Relaxed structures: Pm-3m YMg(110) on Pm-3m LuMg(110)

2 cells of YMg(110) on 2 of LuMg(110), with [1-1-1] along [1-11]; the film is strained by −2.4% and −2.4% in the plane and +1.0% along its normal. The learned potential PET-MAD placed the film on the substrate, for up to three pairs of terminations. DFT then relaxed up to 6 Å on each side of the interface, with the rest of the substrate held and the rest of the film rigid, and the same atoms of each slab alone.

The interface (10 Lu, 20 Mg and 10 Y atoms), relaxed in r2SCAN+rVV10:
40
Lattice="3.7097 5.2462 0 -3.7097 5.2462 0 0 0 38.4" pbc="T T F"
Mg -1.853 2.622 7.223
Mg -1.853 7.869 7.223
Lu -3.707 5.245 7.442
Lu 0.003 5.245 7.442
Lu -0.001 2.623 9.83
Lu -0.001 7.87 9.83
Mg -1.854 5.245 9.956
Mg 1.856 5.245 9.956
Lu 0 0 12.486
Mg -1.855 2.623 12.486
Mg 1.855 2.623 12.486
Lu 0 5.246 12.486
Lu -0.001 2.628 15.112
Mg -1.856 5.251 15.1
Mg 1.854 5.251 15.1
Lu -0.001 7.873 15.113
Mg -1.855 2.623 17.721
Mg 1.852 2.622 17.722
Lu 0 5.246 17.71
Lu 3.708 5.245 17.71
Mg -1.856 5.25 20.348
Mg 1.853 5.249 20.348
Y -0.002 2.626 20.396
Y -0.001 7.872 20.395
Y -0.002 0.008 23.059
Mg 1.857 2.628 23.088
Y -0.002 5.248 23.058
Mg 1.85 7.874 23.088
Y -0.002 2.628 25.805
Mg -1.856 5.251 25.805
Mg 1.853 5.251 25.805
Y -0.002 7.874 25.805
Mg -1.857 2.627 28.457
Mg 1.852 2.627 28.457
Y -0.007 5.249 28.549
Y 3.703 5.249 28.549
Y -0.001 2.617 31.095
Y -0.001 7.863 31.095
Mg -1.858 5.241 31.25
Mg 1.852 5.241 31.25

The strained slab of Pm-3m YMg(110) alone (10 Mg and 10 Y atoms), relaxed in r2SCAN+rVV10:
20
Lattice="3.7097 5.2462 0 -3.7097 5.2462 0 0 0 24" pbc="T T F"
Mg -1.859 5.242 6.551
Mg 1.851 5.242 6.551
Y -0.003 2.618 6.715
Y -0.004 7.865 6.715
Y -0.006 5.252 9.253
Y 3.704 5.252 9.253
Mg -1.857 2.629 9.354
Mg 1.853 2.629 9.354
Y -0.002 2.629 12.004
Mg -1.857 5.252 12.004
Mg 1.852 5.252 12.004
Y -0.003 7.875 12.004
Mg -1.858 2.629 14.656
Mg 1.851 2.629 14.656
Y -0.007 5.251 14.748
Y 3.702 5.251 14.748
Y -0.002 2.619 17.294
Y -0.002 7.865 17.294
Mg -1.858 5.242 17.449
Mg 1.851 5.242 17.449
